Relaxed structures from a DFT study of CCHC(C)CHCHCC adsorbed on Ru(0001) precovered with 3.9 CO per nm²

They can include metastable forms and reference structures, such as a clean host or a free molecule. Learned potentials proposed many of the starting structures, and made any amorphous part.

A slab (C12H3O4Ru64), relaxed in rev-vdW-DF2 with the first 32 atoms held:
83
Lattice="10.8425 0 0 -5.4212 9.3898 0 0 0 25" pbc="T T F"
Ru 0 1.565 6
Ru 2.711 1.565 6
Ru 5.421 1.565 6
Ru 8.132 1.565 6
Ru -1.355 3.912 6
Ru 1.355 3.912 6
Ru 4.066 3.912 6
Ru 6.777 3.912 6
Ru -2.711 6.26 6
Ru 0 6.26 6
Ru 2.711 6.26 6
Ru 5.421 6.26 6
Ru -4.066 8.607 6
Ru -1.355 8.607 6
Ru 1.355 8.607 6
Ru 4.066 8.607 6
Ru 1.355 0.783 8.138
Ru 4.066 0.783 8.138
Ru 6.777 0.783 8.138
Ru 9.487 0.783 8.138
Ru 0 3.13 8.138
Ru 2.711 3.13 8.138
Ru 5.421 3.13 8.138
Ru 8.132 3.13 8.138
Ru -1.355 5.477 8.138
Ru 1.355 5.477 8.138
Ru 4.066 5.477 8.138
Ru 6.777 5.477 8.138
Ru -2.711 7.825 8.138
Ru 0 7.825 8.138
Ru 2.711 7.825 8.138
Ru 5.421 7.825 8.138
Ru -0.003 1.557 10.249
Ru 2.72 1.586 10.216
Ru 5.448 1.568 10.239
Ru 2.733 6.25 10.229
Ru 8.144 1.549 10.252
Ru -1.335 3.904 10.29
Ru 1.351 3.903 10.305
Ru 4.078 3.91 10.276
Ru 6.781 3.917 10.267
Ru -2.717 6.261 10.255
Ru 0.008 6.268 10.269
Ru 5.431 6.262 10.285
Ru -4.053 8.592 10.252
Ru -1.346 8.584 10.255
Ru 1.356 8.611 10.257
Ru 4.075 8.604 10.265
Ru 1.411 0.75 12.325
Ru 6.784 0.762 12.309
Ru 2.765 3.133 12.324
Ru 5.402 3.142 12.311
Ru 4.066 5.456 12.315
Ru 0.003 7.863 12.32
Ru 9.432 0.741 12.368
Ru 4.096 0.799 12.431
Ru 8.068 3.094 12.434
Ru 6.733 5.428 12.364
Ru 1.347 5.469 12.388
Ru 2.693 7.81 12.44
Ru 5.378 7.782 12.381
Ru -1.329 5.486 12.466
Ru -2.71 7.809 12.504
Ru 0.017 3.11 12.596
C 0.041 1.406 13.619
C -4.09 8.641 13.701
C 0.049 4.864 13.821
C -2.582 6.274 13.894
C 4.119 0.857 14.319
C 7.745 2.935 14.293
C 2.694 7.809 14.326
C 0.057 3.778 14.613
C -4.662 8.957 14.943
C 0.214 0.903 14.957
O -2.859 6.113 15.043
O 7.563 2.836 15.433
O 4.102 0.881 15.478
O 2.711 7.825 15.486
H -4.588 8.323 15.832
C 0.053 3.171 15.85
C 0.128 1.781 16.046
H 0.035 3.826 16.726
H 0.229 1.397 17.063

A slab (C12H3O4Ru64), relaxed in rev-vdW-DF2 with the first 32 atoms held:
83
Lattice="10.8425 0 0 -5.4212 9.3898 0 0 0 25" pbc="T T F"
Ru 0 1.565 6
Ru 2.711 1.565 6
Ru 5.421 1.565 6
Ru 8.132 1.565 6
Ru -1.355 3.912 6
Ru 1.355 3.912 6
Ru 4.066 3.912 6
Ru 6.777 3.912 6
Ru -2.711 6.26 6
Ru 0 6.26 6
Ru 2.711 6.26 6
Ru 5.421 6.26 6
Ru -4.066 8.607 6
Ru -1.355 8.607 6
Ru 1.355 8.607 6
Ru 4.066 8.607 6
Ru 1.355 0.783 8.138
Ru 4.066 0.783 8.138
Ru 6.777 0.783 8.138
Ru 9.487 0.783 8.138
Ru 0 3.13 8.138
Ru 2.711 3.13 8.138
Ru 5.421 3.13 8.138
Ru 8.132 3.13 8.138
Ru -1.355 5.477 8.138
Ru 1.355 5.477 8.138
Ru 4.066 5.477 8.138
Ru 6.777 5.477 8.138
Ru -2.711 7.825 8.138
Ru 0 7.825 8.138
Ru 2.711 7.825 8.138
Ru 5.421 7.825 8.138
Ru -4.072 8.589 10.226
Ru -1.373 8.618 10.224
Ru 8.134 1.548 10.272
Ru 0.007 1.558 10.273
Ru 2.701 1.56 10.254
Ru 5.44 1.578 10.261
Ru -1.346 3.925 10.258
Ru 1.367 3.908 10.283
Ru 4.079 3.888 10.253
Ru 6.772 3.917 10.258
Ru -2.696 6.245 10.261
Ru -0.006 6.259 10.266
Ru 2.717 6.256 10.262
Ru 5.442 6.267 10.259
Ru 1.353 8.617 10.259
Ru 4.08 8.605 10.284
Ru 9.496 0.771 12.326
Ru 5.46 3.115 12.323
Ru 6.821 5.462 12.316
Ru 5.41 7.858 12.322
Ru 1.311 0.758 12.368
Ru 4.081 0.816 12.424
Ru 6.785 0.812 12.425
Ru 0.033 3.145 12.385
Ru 8.138 3.139 12.431
Ru 2.688 3.172 12.39
Ru -1.334 5.488 12.431
Ru 1.417 5.471 12.386
Ru 4.125 5.471 12.415
Ru -2.751 7.825 12.408
Ru 2.77 7.801 12.376
Ru -0.047 7.872 12.368
C 0.055 6.321 13.64
C 1.352 8.612 13.638
C 1.289 2.078 13.774
C 1.388 3.344 14.209
C 4.213 1.054 14.299
C 8.225 3.185 14.321
C 4.505 5.465 14.267
C -2.955 7.729 14.29
C 1.152 6.373 14.578
C 1.859 7.666 14.561
H 2.595 7.902 15.337
O 4.273 1.192 15.447
O 4.71 5.486 15.41
O -3.069 7.674 15.441
O 8.282 3.207 15.478
C 1.441 4.047 15.453
C 1.415 5.393 15.617
H 1.571 3.411 16.336
H 1.633 5.793 16.613

A slab (C12H3O4Ru64), relaxed in rev-vdW-DF2 with the first 32 atoms held:
83
Lattice="10.8425 0 0 -5.4212 9.3898 0 0 0 25" pbc="T T F"
Ru 0 1.565 6
Ru 2.711 1.565 6
Ru 5.421 1.565 6
Ru 8.132 1.565 6
Ru -1.355 3.912 6
Ru 1.355 3.912 6
Ru 4.066 3.912 6
Ru 6.777 3.912 6
Ru -2.711 6.26 6
Ru 0 6.26 6
Ru 2.711 6.26 6
Ru 5.421 6.26 6
Ru -4.066 8.607 6
Ru -1.355 8.607 6
Ru 1.355 8.607 6
Ru 4.066 8.607 6
Ru 1.355 0.783 8.138
Ru 4.066 0.783 8.138
Ru 6.777 0.783 8.138
Ru 9.487 0.783 8.138
Ru 0 3.13 8.138
Ru 2.711 3.13 8.138
Ru 5.421 3.13 8.138
Ru 8.132 3.13 8.138
Ru -1.355 5.477 8.138
Ru 1.355 5.477 8.138
Ru 4.066 5.477 8.138
Ru 6.777 5.477 8.138
Ru -2.711 7.825 8.138
Ru 0 7.825 8.138
Ru 2.711 7.825 8.138
Ru 5.421 7.825 8.138
Ru 5.437 1.573 10.249
Ru -4.054 8.586 10.221
Ru -1.389 8.601 10.225
Ru 1.361 8.62 10.244
Ru 0.01 1.552 10.267
Ru 2.702 1.567 10.264
Ru 8.135 1.553 10.278
Ru -1.35 3.925 10.255
Ru 1.36 3.909 10.285
Ru 4.081 3.904 10.286
Ru 6.771 3.918 10.259
Ru 2.734 6.248 10.255
Ru 5.426 6.245 10.255
Ru -2.689 6.26 10.275
Ru -0.011 6.259 10.259
Ru 4.072 8.623 10.27
Ru 9.49 0.79 12.329
Ru 6.835 5.499 12.313
Ru -2.725 7.836 12.314
Ru 1.357 0.762 12.358
Ru 4.067 0.768 12.415
Ru 6.786 0.795 12.418
Ru 0.025 3.149 12.383
Ru 5.46 3.107 12.384
Ru 8.135 3.137 12.427
Ru -1.358 5.484 12.438
Ru 1.399 5.493 12.371
Ru 4.1 5.496 12.374
Ru 2.756 7.793 12.357
Ru 5.433 7.823 12.422
Ru -0.051 7.878 12.358
Ru 2.675 3.173 12.509
C 0.016 6.334 13.631
C 1.358 8.595 13.643
C 1.221 2.03 13.8
C 4.19 3.95 13.811
C 1.214 3.294 14.244
C 4.059 0.669 14.311
C 8.147 3.136 14.322
C 5.431 7.806 14.312
C 1.866 7.621 14.54
C 1.126 6.341 14.552
O 4.303 4.038 14.999
H 2.607 7.832 15.319
O 4.049 0.616 15.465
O 8.166 3.131 15.479
C 1.256 4.017 15.478
O 5.405 7.797 15.471
C 1.313 5.364 15.614
H 1.331 3.394 16.374
H 1.521 5.769 16.609

A slab (C12H3O4Ru64), relaxed in rev-vdW-DF2 with the first 32 atoms held:
83
Lattice="10.8425 0 0 -5.4212 9.3898 0 0 0 25" pbc="T T F"
Ru 0 1.565 6
Ru 2.711 1.565 6
Ru 5.421 1.565 6
Ru 8.132 1.565 6
Ru -1.355 3.912 6
Ru 1.355 3.912 6
Ru 4.066 3.912 6
Ru 6.777 3.912 6
Ru -2.711 6.26 6
Ru 0 6.26 6
Ru 2.711 6.26 6
Ru 5.421 6.26 6
Ru -4.066 8.607 6
Ru -1.355 8.607 6
Ru 1.355 8.607 6
Ru 4.066 8.607 6
Ru 1.355 0.783 8.138
Ru 4.066 0.783 8.138
Ru 6.777 0.783 8.138
Ru 9.487 0.783 8.138
Ru 0 3.13 8.138
Ru 2.711 3.13 8.138
Ru 5.421 3.13 8.138
Ru 8.132 3.13 8.138
Ru -1.355 5.477 8.138
Ru 1.355 5.477 8.138
Ru 4.066 5.477 8.138
Ru 6.777 5.477 8.138
Ru -2.711 7.825 8.138
Ru 0 7.825 8.138
Ru 2.711 7.825 8.138
Ru 5.421 7.825 8.138
Ru -0.01 6.255 10.233
Ru -4.079 8.59 10.228
Ru -1.373 8.634 10.226
Ru 0.016 1.55 10.264
Ru 2.712 1.562 10.264
Ru 5.431 1.553 10.272
Ru 8.125 1.575 10.265
Ru -1.353 3.913 10.27
Ru 1.351 3.907 10.281
Ru 4.072 3.92 10.258
Ru 6.792 3.916 10.272
Ru 5.431 6.244 10.251
Ru -2.702 6.251 10.267
Ru 2.734 6.261 10.276
Ru 1.366 8.621 10.257
Ru 4.073 8.618 10.274
Ru 4.069 0.789 12.316
Ru 8.134 3.163 12.329
Ru 4.08 5.478 12.315
Ru 6.82 5.467 12.327
Ru -0.068 7.858 12.346
Ru 1.37 0.781 12.354
Ru 6.78 0.82 12.423
Ru 9.467 0.826 12.443
Ru 5.428 3.135 12.433
Ru 0.022 3.151 12.407
Ru 2.681 3.186 12.379
Ru -1.352 5.465 12.433
Ru 1.411 5.479 12.374
Ru 2.73 7.804 12.381
Ru 5.405 7.793 12.418
Ru -2.719 7.86 12.41
C 0.042 6.304 13.634
C 1.255 8.629 13.637
C 1.39 2.081 13.774
C 1.373 3.346 14.215
C 9.304 1.047 14.313
C 5.335 3.213 14.32
C 5.227 7.54 14.283
C -2.573 8.031 14.296
C 1.819 7.692 14.539
C 1.145 6.378 14.562
H 2.54 7.952 15.322
O 5.117 7.387 15.428
O -2.471 8.132 15.443
O 9.22 1.157 15.465
O 5.267 3.263 15.477
C 1.47 4.06 15.45
C 1.447 5.409 15.6
H 1.634 3.435 16.334
H 1.692 5.82 16.585

A slab (C12H3O4Ru64), relaxed in rev-vdW-DF2 with the first 32 atoms held:
83
Lattice="10.8425 0 0 -5.4212 9.3898 0 0 0 25" pbc="T T F"
Ru 0 1.565 6
Ru 2.711 1.565 6
Ru 5.421 1.565 6
Ru 8.132 1.565 6
Ru -1.355 3.912 6
Ru 1.355 3.912 6
Ru 4.066 3.912 6
Ru 6.777 3.912 6
Ru -2.711 6.26 6
Ru 0 6.26 6
Ru 2.711 6.26 6
Ru 5.421 6.26 6
Ru -4.066 8.607 6
Ru -1.355 8.607 6
Ru 1.355 8.607 6
Ru 4.066 8.607 6
Ru 1.355 0.783 8.138
Ru 4.066 0.783 8.138
Ru 6.777 0.783 8.138
Ru 9.487 0.783 8.138
Ru 0 3.13 8.138
Ru 2.711 3.13 8.138
Ru 5.421 3.13 8.138
Ru 8.132 3.13 8.138
Ru -1.355 5.477 8.138
Ru 1.355 5.477 8.138
Ru 4.066 5.477 8.138
Ru 6.777 5.477 8.138
Ru -2.711 7.825 8.138
Ru 0 7.825 8.138
Ru 2.711 7.825 8.138
Ru 5.421 7.825 8.138
Ru 2.718 1.579 10.249
Ru 5.448 1.569 10.248
Ru 6.78 3.925 10.249
Ru 0.011 6.276 10.245
Ru 2.753 6.274 10.222
Ru -4.07 8.591 10.248
Ru 8.137 1.536 10.253
Ru -0.01 1.566 10.26
Ru -1.355 3.905 10.261
Ru 1.371 3.895 10.265
Ru 4.057 3.917 10.27
Ru -2.694 6.268 10.299
Ru 5.442 6.26 10.274
Ru -1.343 8.601 10.273
Ru 1.327 8.601 10.302
Ru 4.089 8.621 10.254
Ru 6.787 0.783 12.331
Ru 9.472 0.791 12.316
Ru 4.061 0.859 12.34
Ru 1.43 5.494 12.334
Ru 4.103 5.518 12.314
Ru 6.768 5.494 12.336
Ru 5.434 7.777 12.319
Ru 1.317 0.76 12.418
Ru -0.045 3.115 12.374
Ru 2.695 3.115 12.423
Ru 8.111 3.092 12.422
Ru 5.383 3.156 12.429
Ru -1.402 5.418 12.362
Ru -2.76 7.787 12.412
Ru 2.753 7.863 12.433
Ru -0.019 7.829 12.566
C 0.1 6.134 13.606
C 1.38 3.957 13.662
C -1.431 8.987 13.775
C 1.042 0.628 14.279
C 8.118 2.894 14.295
C 5 3.221 14.287
C -1.671 7.808 14.333
C 2.805 7.953 14.325
C 0.306 3.977 14.587
C -0.4 5.269 14.628
O 0.897 0.564 15.43
H 0.141 3.214 15.355
O 4.806 3.26 15.429
O 8.135 2.783 15.451
C -1.834 7.019 15.498
O 2.823 8.003 15.482
C -1.303 5.76 15.626
H -2.442 7.455 16.296
H -1.528 5.154 16.504
